Relaxed point defects in Rb2KInSb2 (Ibam)

Each is one defect in a periodic cell, named by the atoms that it adds and removes. Nearby atoms may have rearranged, and its site needn't be the most stable one. Unless it was free, the lattice is the bulk crystal's, which may come from another functional.

Sb in place of one Rb atom (In8K8Rb15Sb17, charge +1, atomic moments summing to 0.4 μB), relaxed in r2SCAN:
48
Lattice="0 -8.142 7.5594 0 -8.142 -7.5594 16.1644 0 0" pbc="T T T"
In 0.056 -8.044 -5.714
K 7.838 -8.161 -5.629
Rb 2.967 -6.199 -4.069
Sb 1.646 -9.613 -3.889
Sb 14.626 -6.443 -3.866
Rb 13.388 -9.943 -3.779
Rb 5.246 -10.449 -3.695
Rb 10.861 -6.01 -3.715
Sb 9.61 -10.689 -3.64
Sb 6.567 -5.823 -3.543
K 0.083 -12.089 -2.035
In 0.062 -8.037 -1.992
K 0.133 -3.988 -1.945
In 8.217 -12.412 -1.763
K 8.003 -8.355 -1.693
In 8.096 -4.199 -1.723
Sb 4.908 -13.607 -0.924
Sb 1.784 -14.415 -0.135
Rb 2.691 -10.046 -0.054
Sb 14.646 -9.671 -0.106
Sb 1.584 -6.508 -0.065
Rb 5.186 -5.971 -0.053
Sb 14.689 -1.425 -0.09
Rb 13.448 -14.294 -0.048
Rb 13.411 -6.246 -0.016
Rb 2.967 -1.542 -0.033
Sb 9.769 -13.925 0.139
Sb 6.27 -11.122 0.061
Sb 6.488 -2.644 0.138
Rb 10.859 -2.223 0.112
Rb 10.994 -10.439 0.156
Sb 9.608 -5.833 0.217
K 0.014 -12.096 1.844
In 0.021 -8.089 1.822
K 0.065 -3.949 1.769
In 8.043 -12.484 2.027
K 7.817 -8.328 1.98
In 8.063 -4.123 2.006
Rb 2.735 -6.192 3.551
Sb 1.64 -9.644 3.719
Sb 14.649 -6.443 3.704
Rb 13.379 -9.919 3.835
Rb 10.93 -6.045 3.835
Sb 9.519 -10.675 3.855
Rb 5.266 -10.539 3.942
Sb 6.413 -5.797 3.976
In 0.112 -7.995 5.57
K 7.863 -8.175 5.93

Sb in place of one Rb atom (In8K8Rb15Sb17, charge -1, atomic moments summing to 0.4 μB), relaxed in r2SCAN:
48
Lattice="0 -8.142 7.5594 0 -8.142 -7.5594 16.1644 0 0" pbc="T T T"
K 7.853 -8.165 -5.734
In 16.131 -8.121 -5.607
Rb 3.055 -6.283 -4.096
Sb 9.664 -10.671 -3.758
Sb 1.645 -9.64 -3.795
Sb 14.584 -6.464 -3.764
Rb 10.836 -6.06 -3.778
Rb 13.376 -9.99 -3.734
Sb 6.653 -5.782 -3.652
Rb 5.249 -10.63 -3.611
In 8.104 -12.404 -1.894
K 0.157 -12.132 -1.935
In 0.062 -8.039 -1.908
In 8.193 -4.161 -1.863
K 0.106 -3.992 -1.898
K 8.079 -8.304 -1.82
Sb 1.42 -14.641 -0.005
Rb 13.462 -14.314 0
Sb 9.756 -13.933 0
Sb 4.089 -13.275 -0.025
Sb 6.428 -10.898 -0.003
Rb 10.943 -10.461 -0.001
Rb 2.801 -9.833 -0.003
Sb 14.687 -9.71 -0.002
Sb 1.607 -6.453 -0.008
Rb 13.45 -6.234 -0.004
Rb 5.289 -5.956 -0.006
Sb 9.798 -5.771 0.001
Sb 6.579 -2.624 -0.007
Rb 10.834 -2.165 0.002
Rb 3.044 -1.551 -0.004
Sb 14.588 -1.54 -0.002
K 8.08 -8.303 1.818
In 8.1 -12.401 1.889
K 0.16 -12.129 1.929
In 0.065 -8.035 1.898
In 8.182 -4.166 1.858
K 0.103 -3.991 1.884
Rb 5.25 -10.629 3.618
Sb 9.669 -10.667 3.749
Rb 13.38 -9.99 3.72
Sb 14.582 -6.461 3.748
Sb 6.644 -5.786 3.651
Sb 1.639 -9.629 3.793
Rb 10.837 -6.063 3.771
Rb 3.034 -6.264 4.068
In 16.118 -8.115 5.6
K 7.86 -8.165 5.729

Sb in place of one K atom (In8K7Rb16Sb17, charge +2), relaxed in r2SCAN:
48
Lattice="0 -8.142 7.5594 0 -8.142 -7.5594 16.1644 0 0" pbc="T T T"
In 0.002 -8.141 -5.671
Sb 8.163 -8.128 -5.679
Sb 6.701 -5.948 -3.966
Sb 9.465 -10.367 -3.841
Rb 5.261 -10.174 -3.792
Rb 13.412 -9.971 -3.802
Sb 1.564 -9.751 -3.784
Sb 14.601 -6.53 -3.791
Rb 2.745 -6.319 -3.805
Rb 10.921 -6.109 -3.809
In 7.936 -12.2 -1.898
K 16.123 -12.215 -1.891
In 16.159 -8.142 -1.902
K 0.037 -4.072 -1.888
In 8.282 -4.069 -1.887
K 8.054 -8.121 -1.752
Rb 2.721 -10.051 -0.053
Sb 1.568 -14.675 -0.001
Rb 13.416 -14.456 0.019
Rb 5.257 -14.248 -0.012
Sb 9.466 -14.055 0.049
Sb 6.467 -10.664 0.033
Rb 10.961 -10.502 0.041
Sb 14.572 -9.72 -0.002
Sb 1.593 -6.565 -0.007
Rb 13.443 -6.234 -0.031
Rb 10.925 -2.025 0.035
Rb 2.745 -1.822 0.022
Sb 14.597 -1.611 0.006
Rb 5.186 -5.752 0.1
Sb 9.681 -5.61 0.058
Sb 6.695 -2.221 0.162
In 8.086 -12.215 1.842
K 0.001 -12.196 1.888
In 0.006 -8.147 1.891
K 8.074 -8.142 1.887
K 0.004 -4.09 1.891
In 8.093 -4.071 1.922
Sb 9.667 -10.678 3.714
Rb 5.195 -10.545 3.67
Rb 10.96 -5.781 3.731
Sb 6.478 -5.616 3.74
Rb 13.428 -10.046 3.811
Sb 1.598 -9.727 3.789
Sb 14.569 -6.567 3.781
Rb 2.737 -6.249 3.83
K 8.049 -8.166 5.528
In 16.162 -8.146 5.68

Sb in place of one K atom (In8K7Rb16Sb17, charge -2), loosely relaxed in r2SCAN:
48
Lattice="0 -8.142 7.5594 0 -8.142 -7.5594 16.1644 0 0" pbc="T T T"
In 0.066 -8.137 -5.671
Sb 9.61 -8.179 -5.638
Rb 13.046 -9.658 -4.065
Rb 5.573 -10.166 -4.019
Sb 9.658 -10.812 -3.948
Sb 1.61 -9.756 -3.752
Sb 14.704 -6.475 -3.781
Rb 2.75 -6.222 -3.778
Sb 6.29 -5.424 -3.834
Rb 10.976 -5.572 -3.657
K 8.111 -8.054 -2.457
In 8.003 -12.189 -1.894
K 15.921 -12.209 -1.895
In 16.161 -8.154 -1.884
K 0.086 -4.068 -1.889
In 7.951 -4.093 -1.899
Rb 10.705 -10.135 -0.155
Rb 5.347 -6.261 -0.15
Sb 6.465 -10.451 -0.106
Rb 2.802 -10.092 -0.065
Sb 9.562 -5.861 -0.111
Rb 10.978 -2.575 -0.147
Sb 1.604 -14.661 -0.035
Sb 14.521 -9.693 -0.001
Sb 1.579 -6.567 0.015
Sb 6.276 -2.773 0.027
Rb 2.751 -1.906 -0.001
Sb 14.701 -1.661 -0.002
Sb 9.649 -13.606 0.117
Rb 13.326 -6.258 0.056
Rb 5.518 -14.183 0.179
Rb 13.032 -14.779 0.279
K 16.157 -12.179 1.824
In 7.99 -4.277 1.848
In 7.997 -12.031 1.916
K 8.007 -8.14 1.908
In 16.151 -8.141 1.89
K 16.16 -4.1 1.95
Rb 13.318 -10.024 3.718
Sb 1.578 -9.717 3.762
Sb 14.516 -6.587 3.775
Rb 2.807 -6.184 3.831
Sb 9.553 -10.445 3.89
Rb 5.349 -10.07 3.918
Rb 10.696 -6.138 3.95
Sb 6.463 -5.808 3.901
In 16.157 -8.126 5.655
K 8.092 -8.252 6.28

Sb in place of one K atom (In8K7Rb16Sb17, charge +1, atomic moments summing to 0.5 μB), relaxed in r2SCAN:
48
Lattice="0 -8.142 7.5594 0 -8.142 -7.5594 16.1644 0 0" pbc="T T T"
In 0.002 -8.144 -5.668
Sb 8.139 -8.125 -5.67
Sb 6.71 -5.914 -3.891
Sb 9.463 -10.382 -3.82
Rb 5.326 -10.164 -3.811
Rb 13.381 -9.968 -3.802
Sb 1.577 -9.751 -3.783
Sb 14.589 -6.533 -3.79
Rb 2.784 -6.323 -3.802
Rb 10.858 -6.106 -3.809
In 7.973 -12.209 -1.899
K 16.136 -12.214 -1.891
In 16.161 -8.141 -1.905
K 0.026 -4.073 -1.89
In 8.206 -4.071 -1.891
K 8.065 -8.126 -1.743
Sb 1.572 -14.677 0.002
Rb 13.383 -14.462 0.021
Rb 5.322 -14.257 0.008
Sb 9.465 -14.038 0.028
Sb 6.447 -10.667 0.043
Rb 10.92 -10.485 0.041
Rb 2.753 -10.037 -0.048
Sb 14.576 -9.726 -0.004
Sb 1.59 -6.559 -0.009
Rb 13.41 -6.247 -0.027
Rb 10.856 -2.03 0.029
Rb 2.785 -1.822 0.021
Sb 14.592 -1.611 0.008
Rb 5.234 -5.771 0.077
Sb 9.706 -5.611 0.06
Sb 6.704 -2.244 0.087
K 0.003 -12.2 1.89
In 8.086 -12.204 1.858
In 0.006 -8.144 1.893
K 8.076 -8.142 1.885
K 0.003 -4.086 1.893
In 8.088 -4.078 1.903
Sb 9.697 -10.675 3.71
Rb 5.239 -10.527 3.699
Rb 10.918 -5.794 3.735
Sb 6.45 -5.616 3.723
Rb 13.405 -10.043 3.808
Sb 1.598 -9.732 3.789
Sb 14.571 -6.561 3.784
Rb 2.757 -6.252 3.824
K 8.061 -8.158 5.516
In 16.162 -8.147 5.679

Sb in place of one K atom (In8K7Rb16Sb17, charge -1, atomic moments summing to 0.4 μB), relaxed in r2SCAN:
48
Lattice="0 -8.142 7.5594 0 -8.142 -7.5594 16.1644 0 0" pbc="T T T"
In 0.046 -8.138 -5.668
Sb 9.473 -8.152 -5.634
Rb 5.478 -10.222 -3.994
Sb 9.591 -10.718 -3.944
Rb 13.169 -9.788 -3.947
Sb 6.387 -5.524 -3.853
Sb 1.601 -9.753 -3.762
Sb 14.654 -6.496 -3.788
Rb 2.754 -6.246 -3.784
Rb 10.983 -5.605 -3.626
K 8.103 -8.078 -2.306
In 7.996 -12.203 -1.884
K 15.991 -12.209 -1.894
In 16.15 -8.155 -1.893
K 0.054 -4.067 -1.89
In 7.981 -4.102 -1.898
Rb 10.956 -2.521 -0.159
Sb 6.478 -10.506 -0.069
Rb 10.736 -10.18 -0.077
Rb 2.787 -10.076 -0.061
Rb 5.306 -6.183 -0.12
Sb 9.593 -5.83 -0.085
Sb 1.589 -14.667 -0.026
Sb 14.519 -9.706 -0.004
Sb 1.565 -6.569 0.006
Rb 13.355 -6.259 0.043
Sb 6.332 -2.703 0.014
Rb 2.748 -1.887 -0.003
Sb 14.652 -1.635 0.005
Sb 9.621 -13.682 0.104
Rb 13.177 -14.625 0.169
Rb 5.448 -14.168 0.165
K 16.157 -12.182 1.845
In 8.003 -4.249 1.824
In 8.032 -12.051 1.926
K 8.004 -8.142 1.906
In 16.145 -8.14 1.891
K 16.16 -4.094 1.93
Rb 13.344 -10.015 3.731
Sb 1.573 -9.715 3.769
Sb 14.514 -6.571 3.777
Rb 2.796 -6.201 3.828
Sb 9.575 -10.47 3.872
Rb 5.311 -10.18 3.89
Rb 10.723 -6.073 3.871
Sb 6.487 -5.765 3.865
In 16.148 -8.123 5.658
K 8.078 -8.228 6.136

Rb in place of one Sb atom (In8K8Rb17Sb15, charge +2), relaxed in r2SCAN:
48
Lattice="0 -8.142 7.5594 0 -8.142 -7.5594 16.1644 0 0" pbc="T T T"
In 0.016 -8.227 -6.055
K 8.051 -8.119 -5.588
Sb 14.731 -6.569 -4.091
Sb 1.546 -9.744 -4.013
Rb 13.26 -9.898 -3.899
Rb 10.901 -5.812 -3.779
Sb 9.578 -10.604 -3.735
Rb 5.283 -10.208 -3.699
Sb 6.54 -5.598 -3.707
Rb 2.822 -6.285 -3.57
In 16.133 -8.153 -2.079
K 15.935 -4.058 -2.061
K 0.104 -12.199 -1.93
In 8.026 -12.109 -1.808
K 8.167 -8.07 -1.84
In 8.028 -3.976 -1.788
Sb 14.721 -9.731 -0.058
Sb 1.382 -6.466 -0.092
Sb 14.311 -1.753 -0.08
Rb 13.189 -14.506 -0.031
Rb 10.927 -10.314 0.017
Rb 2.851 -9.714 -0.02
Rb 13.27 -6.318 -0.042
Rb 5.435 -6.056 -0.035
Sb 9.575 -13.703 0.093
Sb 6.527 -10.424 0.104
Sb 9.531 -5.589 0.131
Sb 6.306 -2.418 0.06
Rb 10.721 -2.181 0.105
Rb 2.558 -2.813 0.157
Rb 5.612 -13.764 0.341
K 0.168 -12.143 1.836
In 16.134 -8.116 1.924
K 15.727 -4.096 1.899
In 8.149 -12.042 2.015
In 7.918 -4.03 2.006
K 8.066 -8.031 2.072
Rb 2.683 -5.939 3.241
Rb 5.334 -10.375 3.697
Rb 13.29 -9.946 3.819
Rb 10.882 -5.858 3.847
Sb 9.651 -10.518 3.934
Sb 1.623 -9.616 3.871
Sb 14.672 -6.593 3.941
Sb 6.311 -5.611 3.988
K 8.08 -8.071 5.79
In 16.14 -8.199 5.916
Rb 3.802 -7.993 6.229

Rb in place of one Sb atom (In8K8Rb17Sb15, charge +4), relaxed in r2SCAN:
48
Lattice="0 -8.142 7.5594 0 -8.142 -7.5594 16.1644 0 0" pbc="T T T"
K 8.077 -8.086 -5.678
In 15.754 -8.344 -5.348
Sb 1.636 -9.61 -3.938
Sb 9.615 -10.562 -3.829
Rb 5.401 -10.219 -3.789
Sb 14.535 -6.45 -3.756
Rb 10.733 -5.881 -3.807
Sb 6.475 -5.583 -3.806
Rb 13.074 -9.974 -3.451
Rb 2.951 -6.174 -3.394
K 0.069 -12.082 -2.022
K 8.156 -8.08 -1.966
In 8.073 -12.087 -1.92
In 0.015 -8.076 -1.89
In 8.037 -3.999 -1.889
K 15.948 -3.987 -1.841
Rb 3.142 -3.34 -0.083
Rb 2.66 -16.203 0.005
Rb 13.119 -14.294 0.013
Rb 5.703 -13.954 -0.012
Sb 9.563 -13.707 -0.001
Sb 6.513 -10.468 -0.01
Rb 10.74 -10.27 0.006
Rb 2.943 -9.772 -0.01
Sb 14.734 -9.747 0.011
Sb 1.516 -6.477 0
Rb 13.185 -6.359 0.001
Rb 5.693 -6.226 -0.009
Sb 9.606 -5.593 -0.007
Sb 6.475 -2.384 -0.004
Rb 10.779 -2.144 0
Sb 14.499 -1.411 0.012
In 8.061 -12.089 1.909
In 0.029 -8.073 1.903
In 8.031 -4.004 1.877
K 15.955 -3.993 1.852
K 0.102 -12.063 2.04
K 8.155 -8.079 1.951
Rb 2.966 -6.14 3.382
Rb 13.073 -9.998 3.454
Sb 14.519 -6.467 3.746
Sb 9.611 -10.563 3.81
Rb 5.41 -10.206 3.773
Rb 10.732 -5.885 3.789
Sb 6.49 -5.591 3.803
Sb 1.642 -9.591 3.972
In 15.738 -8.338 5.365
K 8.09 -8.091 5.671

Rb in place of one Sb atom (In8K8Rb17Sb15, charge +3, atomic moments summing to 0.3 μB), relaxed in r2SCAN:
48
Lattice="0 -8.142 7.5594 0 -8.142 -7.5594 16.1644 0 0" pbc="T T T"
K 8.05 -8.13 -5.664
In 15.906 -8.438 -5.528
Sb 14.617 -6.537 -3.899
Sb 9.542 -10.594 -3.774
Sb 1.565 -9.766 -3.825
Rb 10.799 -5.869 -3.768
Rb 5.357 -10.198 -3.687
Sb 6.565 -5.637 -3.742
Rb 13.11 -9.974 -3.535
Rb 2.9 -6.302 -3.496
K 16.038 -4.011 -2.02
K 0.04 -12.249 -1.901
K 8.16 -8.073 -1.853
In 16.137 -8.111 -1.92
In 8.032 -12.143 -1.843
In 8.035 -3.974 -1.824
Sb 1.442 -6.414 -0.052
Sb 14.554 -1.544 -0.1
Rb 13.189 -14.434 -0.008
Sb 9.599 -13.722 0.043
Rb 2.901 -9.705 0.014
Sb 14.68 -9.748 -0.009
Rb 13.206 -6.37 -0.025
Rb 5.438 -6.03 -0.04
Sb 6.311 -2.417 0.008
Sb 6.552 -10.462 0.069
Rb 10.805 -10.281 0.067
Sb 9.557 -5.569 0.089
Rb 10.833 -2.178 0.082
Rb 5.538 -13.775 0.318
Rb 2.58 -2.649 0.258
K 0.145 -12.186 1.866
In 16.143 -8.074 1.881
K 15.711 -4.08 1.877
In 7.926 -4.019 1.946
In 8.158 -12.097 1.969
K 8.06 -8.032 2.024
Rb 2.69 -5.855 3.272
Rb 5.358 -10.457 3.602
Rb 13.257 -9.987 3.689
Sb 1.648 -9.622 3.753
Sb 14.55 -6.575 3.83
Rb 10.804 -5.868 3.803
Sb 9.657 -10.542 3.884
Sb 6.331 -5.614 3.926
In 0.01 -8.125 5.623
K 8.131 -8.084 5.739
Rb 4.049 -8.037 5.912

Rb in place of one Sb atom (In8K8Rb17Sb15, charge +1, atomic moments summing to 0.3 μB), relaxed in r2SCAN:
48
Lattice="0 -8.142 7.5594 0 -8.142 -7.5594 16.1644 0 0" pbc="T T T"
In 16.132 -8.295 -6.085
K 7.983 -8.093 -5.632
Sb 14.739 -6.592 -4.103
Sb 1.531 -9.758 -4.035
Rb 13.292 -9.945 -3.863
Sb 9.58 -10.58 -3.768
Rb 10.929 -5.809 -3.792
Rb 5.257 -10.234 -3.688
Rb 2.786 -6.288 -3.668
Sb 6.528 -5.58 -3.73
In 16.133 -8.175 -2.066
K 15.945 -4.097 -2.058
K 8.213 -8.025 -1.892
K 0.234 -12.239 -1.823
In 8.044 -12.1 -1.829
In 8.033 -3.978 -1.81
Sb 1.409 -6.501 -0.083
Sb 14.233 -1.882 -0.054
Rb 13.203 -14.554 -0.021
Rb 10.908 -10.294 0.017
Rb 2.905 -9.787 -0.006
Sb 14.69 -9.714 -0.035
Rb 13.305 -6.254 -0.043
Rb 5.436 -6.08 -0.042
Sb 6.303 -2.436 0.039
Sb 9.582 -13.711 0.07
Sb 6.655 -10.336 0.085
Sb 9.568 -5.571 0.102
Rb 2.553 -2.83 0.132
Rb 10.674 -2.132 0.091
Rb 5.413 -13.544 0.321
K 0.295 -12.184 1.783
K 15.751 -4.132 1.939
In 8.158 -12.038 1.993
In 16.136 -8.13 1.95
In 7.934 -4.03 1.976
K 8.131 -7.996 2.072
Rb 2.669 -5.925 3.316
Rb 5.294 -10.355 3.693
Rb 13.326 -9.978 3.812
Rb 10.915 -5.833 3.839
Sb 9.667 -10.513 3.92
Sb 1.597 -9.621 3.934
Sb 6.335 -5.597 3.947
Sb 14.678 -6.603 3.991
K 8.018 -8.062 5.772
In 16.083 -8.262 5.985
Rb 3.65 -7.882 6.379

Rb in place of one Sb atom (In8K8Rb17Sb15, charge -1, atomic moments summing to 0.4 μB), relaxed in r2SCAN:
48
Lattice="0 -8.142 7.5594 0 -8.142 -7.5594 16.1644 0 0" pbc="T T T"
In 0.119 -7.896 -5.655
K 8.178 -8.183 -5.624
Rb 13.398 -10.022 -3.918
Sb 9.698 -10.596 -3.78
Rb 5.203 -10.393 -3.761
Sb 6.495 -5.666 -3.793
Sb 1.562 -9.855 -3.678
Rb 10.818 -5.924 -3.729
Sb 14.356 -6.579 -3.619
Rb 2.779 -6.352 -3.447
K 15.938 -12.304 -2.015
In 8.122 -12.16 -1.926
In 16.071 -8.207 -1.917
K 8.051 -8.141 -1.885
K 16.027 -4.081 -1.876
In 8.049 -4.02 -1.889
Rb 13.318 -14.521 -0.014
Rb 6.004 -14.284 0.007
Rb 2.576 -14.085 -0.007
Sb 9.679 -13.778 0.003
Sb 6.501 -10.636 0.001
Rb 10.915 -10.323 -0.004
Sb 14.561 -9.855 -0.009
Rb 2.793 -9.837 -0.004
Sb 1.492 -6.546 -0.009
Rb 13.28 -6.391 -0.005
Rb 5.296 -5.869 -0.001
Sb 9.581 -5.647 0.001
Sb 6.45 -2.389 0.004
Rb 11.012 -2.294 0.002
Rb 2.516 -1.935 -0.015
Sb 14.668 -1.525 0.001
In 8.122 -12.152 1.929
In 16.073 -8.213 1.903
K 8.054 -8.139 1.888
K 16.046 -4.076 1.87
In 8.042 -4.027 1.896
K 15.898 -12.309 1.999
Rb 2.789 -6.391 3.441
Sb 14.368 -6.567 3.604
Sb 1.546 -9.884 3.656
Rb 10.821 -5.923 3.729
Sb 9.703 -10.59 3.783
Rb 5.198 -10.387 3.76
Sb 6.487 -5.673 3.801
Rb 13.401 -10.002 3.912
K 8.169 -8.18 5.629
In 0.129 -7.905 5.646

Rb in place of one In atom (In7K8Rb17Sb16, charge -2), relaxed in r2SCAN:
48
Lattice="0 -8.142 7.5594 0 -8.142 -7.5594 16.1644 0 0" pbc="T T T"
Rb 0.006 -8.132 -5.674
K 8.08 -8.14 -5.669
Sb 9.655 -10.614 -3.791
Rb 13.343 -9.864 -3.776
Rb 2.819 -6.395 -3.773
Sb 6.509 -5.666 -3.783
Rb 5.327 -10.385 -3.72
Rb 10.835 -5.899 -3.725
Sb 1.846 -9.943 -3.468
Sb 14.321 -6.316 -3.479
In -0.001 -8.131 -1.967
In 8.107 -12.211 -1.889
K 16.061 -12.202 -1.894
K 8.084 -8.141 -1.898
K 0.106 -4.063 -1.891
In 8.067 -4.069 -1.889
Sb 1.841 -14.461 -0.321
Sb 14.326 -1.811 -0.305
Rb 5.323 -14.041 -0.063
Rb 10.844 -2.24 -0.057
Rb 13.347 -14.549 -0.011
Sb 9.657 -13.807 0.011
Sb 6.541 -10.597 -0.002
Rb 10.922 -10.334 0.023
Sb 14.557 -9.704 0.007
Sb 1.609 -6.558 0.006
Rb 5.248 -5.946 0.012
Sb 9.626 -5.685 0.003
Sb 6.508 -2.474 0.006
Rb 2.815 -1.724 -0.011
Rb 2.747 -10.143 0.064
Rb 13.423 -6.123 0.067
K 16.16 -12.263 1.878
In 8.081 -12.192 1.89
In 0.003 -8.135 1.886
K 8.081 -8.141 1.889
In 8.08 -4.09 1.889
K 16.162 -4.002 1.89
Rb 13.421 -10.151 3.708
Rb 2.753 -6.129 3.699
Sb 9.625 -10.595 3.777
Rb 5.25 -10.338 3.763
Sb 1.605 -9.711 3.767
Sb 14.561 -6.565 3.765
Rb 10.917 -5.944 3.757
Sb 6.545 -5.687 3.782
In -0.001 -8.136 5.743
K 8.086 -8.141 5.679

Rb in place of one In atom (In7K8Rb17Sb16, charge -1, atomic moments summing to 0.4 μB), relaxed in r2SCAN:
48
Lattice="0 -8.142 7.5594 0 -8.142 -7.5594 16.1644 0 0" pbc="T T T"
Rb 0 -8.133 -5.671
K 8.082 -8.141 -5.671
Sb 9.657 -10.614 -3.79
Sb 6.51 -5.668 -3.783
Rb 5.351 -10.377 -3.717
Rb 13.306 -9.88 -3.705
Rb 2.856 -6.374 -3.696
Rb 10.815 -5.904 -3.723
Sb 1.804 -9.938 -3.454
Sb 14.359 -6.32 -3.459
In 8.111 -12.21 -1.886
K 15.999 -12.205 -1.896
K 8.086 -8.141 -1.894
In 16.161 -8.128 -1.926
K 0.164 -4.064 -1.891
In 8.064 -4.068 -1.887
Sb 1.802 -14.47 -0.332
Sb 14.362 -1.803 -0.325
Rb 13.305 -14.529 -0.083
Rb 5.35 -14.046 -0.067
Rb 10.819 -2.233 -0.061
Rb 2.857 -1.752 -0.086
Sb 9.662 -13.809 0.011
Sb 6.536 -10.604 -0.003
Rb 10.873 -10.327 0.033
Sb 14.551 -9.699 0.017
Sb 1.62 -6.568 0.015
Rb 5.296 -5.951 0.021
Sb 9.631 -5.677 0.002
Sb 6.504 -2.471 0.005
Rb 2.78 -10.123 0.092
Rb 13.388 -6.136 0.091
In 8.08 -12.2 1.887
K 16.159 -12.236 1.886
In 0.003 -8.135 1.888
K 8.081 -8.14 1.888
In 8.081 -4.081 1.886
K 16.16 -4.034 1.888
Rb 13.388 -10.136 3.685
Rb 2.782 -6.146 3.677
Rb 10.875 -5.951 3.746
Sb 9.626 -10.604 3.775
Rb 5.296 -10.329 3.754
Sb 1.619 -9.704 3.758
Sb 14.55 -6.573 3.757
Sb 6.544 -5.676 3.783
In -0.002 -8.14 5.695
K 8.087 -8.141 5.677

K in place of one Sb atom (In8K9Rb16Sb15, charge +2), relaxed in r2SCAN:
48
Lattice="0 -8.142 7.5594 0 -8.142 -7.5594 16.1644 0 0" pbc="T T T"
In 0.035 -8.257 -6.002
K 8.019 -8.074 -5.676
Sb 14.755 -6.57 -4.045
Rb 13.263 -9.878 -3.881
Sb 1.561 -9.764 -3.939
Sb 9.589 -10.551 -3.816
Rb 10.894 -5.785 -3.811
Sb 6.493 -5.567 -3.792
Rb 5.315 -10.165 -3.732
Rb 2.799 -6.279 -3.549
In 16.132 -8.168 -2.023
K 15.956 -4.075 -1.98
K 0.062 -12.2 -1.868
In 8.055 -12.064 -1.88
K 8.172 -8.033 -1.92
In 8.001 -3.953 -1.869
Rb 2.867 -9.736 -0.052
Rb 5.472 -6.067 -0.069
Rb 13.188 -14.537 0.018
Sb 9.576 -13.686 0.021
Sb 6.534 -10.389 0.032
Rb 10.917 -10.299 0.016
Sb 14.711 -9.724 0.012
Sb 1.39 -6.51 -0.029
Rb 13.271 -6.304 -0.049
Sb 9.537 -5.543 0.043
Sb 6.282 -2.395 -0.007
Rb 10.712 -2.135 0.036
Sb 14.307 -1.789 -0.005
Rb 5.584 -13.736 0.164
Rb 2.594 -2.989 0.332
K 0.176 -12.124 1.904
In 8.118 -12.038 1.94
In 7.935 -3.986 1.926
In 16.149 -8.135 1.999
K 8.101 -7.999 1.997
K 15.743 -4.132 1.966
Rb 2.724 -6.034 3.37
Rb 5.331 -10.305 3.66
Rb 10.892 -5.813 3.819
Sb 9.637 -10.505 3.857
Rb 13.295 -9.967 3.862
Sb 6.36 -5.563 3.903
Sb 1.64 -9.63 3.966
Sb 14.673 -6.624 4.018
K 8.037 -8.051 5.708
In 16.115 -8.25 5.98
K 3.616 -8.196 6.493

K in place of one Sb atom (In8K9Rb16Sb15, charge +4), relaxed in r2SCAN:
48
Lattice="0 -8.142 7.5594 0 -8.142 -7.5594 16.1644 0 0" pbc="T T T"
K 8.087 -8.096 -5.673
In 15.731 -8.316 -5.342
Sb 1.632 -9.58 -3.964
Sb 9.618 -10.577 -3.817
Rb 5.417 -10.229 -3.803
Rb 10.725 -5.896 -3.804
Sb 6.484 -5.596 -3.799
Sb 14.532 -6.422 -3.741
Rb 13.07 -9.974 -3.433
Rb 2.963 -6.161 -3.411
K 0.091 -12.067 -2.03
K 8.148 -8.098 -1.961
In 8.068 -12.109 -1.915
In 0.034 -8.039 -1.887
In 8.059 -4.022 -1.894
K 15.965 -3.97 -1.827
Rb 3.194 -3.313 -0.065
Rb 13.117 -14.269 0.013
Rb 5.673 -14.002 -0.016
Sb 9.562 -13.722 -0.001
Sb 6.499 -10.499 -0.011
Rb 10.728 -10.289 0.005
Rb 2.942 -9.75 -0.01
Sb 14.767 -9.726 0.009
Sb 1.549 -6.451 0
Rb 13.191 -6.353 0
Rb 5.708 -6.221 -0.007
Sb 9.617 -5.618 -0.006
Sb 6.525 -2.401 -0.007
Rb 10.767 -2.16 -0.001
Sb 14.493 -1.392 0.011
K 2.393 -0.012 0
K 15.97 -3.976 1.842
In 8.055 -12.113 1.903
K 8.148 -8.099 1.942
In 0.045 -8.036 1.898
In 8.054 -4.023 1.881
K 0.124 -12.04 2.051
Rb 13.07 -9.995 3.436
Rb 2.977 -6.133 3.404
Sb 14.515 -6.437 3.731
Sb 9.613 -10.579 3.796
Rb 5.421 -10.214 3.788
Rb 10.723 -5.897 3.788
Sb 6.501 -5.603 3.796
Sb 1.641 -9.55 3.996
In 15.713 -8.307 5.358
K 8.101 -8.1 5.664

K in place of one Sb atom (In8K9Rb16Sb15, charge -2), relaxed in r2SCAN:
48
Lattice="0 -8.142 7.5594 0 -8.142 -7.5594 16.1644 0 0" pbc="T T T"
In 0.084 -7.915 -5.671
K 8.101 -8.172 -5.645
Rb 13.406 -10.035 -3.912
Sb 9.715 -10.558 -3.785
Sb 6.467 -5.661 -3.794
Rb 5.195 -10.41 -3.742
Sb 1.555 -9.85 -3.703
Rb 10.811 -5.899 -3.745
Sb 14.342 -6.563 -3.615
Rb 2.774 -6.344 -3.496
K 16.016 -12.32 -1.982
In 8.124 -12.132 -1.941
In 16.076 -8.208 -1.928
K 8.113 -8.09 -1.909
K 16.047 -4.101 -1.876
In 8.057 -4.027 -1.896
Rb 13.319 -14.546 -0.018
K 2.447 -14.338 -0.002
Rb 5.881 -14.116 0.008
Sb 9.66 -13.772 0.002
Sb 6.603 -10.524 0.004
Rb 10.905 -10.309 -0.005
Rb 2.837 -9.911 -0.006
Sb 14.568 -9.852 -0.013
Sb 1.508 -6.57 -0.008
Rb 13.296 -6.368 0
Rb 5.317 -5.924 -0.002
Sb 9.628 -5.627 -0.001
Sb 6.443 -2.428 0.009
Rb 10.966 -2.243 0.002
Rb 2.543 -1.934 -0.014
Sb 14.646 -1.584 -0.001
In 8.129 -12.12 1.944
In 16.079 -8.221 1.906
K 8.119 -8.088 1.915
K 16.064 -4.094 1.871
In 8.052 -4.039 1.903
K 15.971 -12.329 1.966
Rb 2.783 -6.389 3.49
Sb 14.37 -6.558 3.609
Rb 5.188 -10.408 3.734
Sb 1.539 -9.886 3.674
Sb 9.724 -10.548 3.793
Rb 10.824 -5.9 3.754
Sb 6.455 -5.67 3.799
Rb 13.41 -10.025 3.904
K 8.087 -8.17 5.651
In 0.104 -7.937 5.657
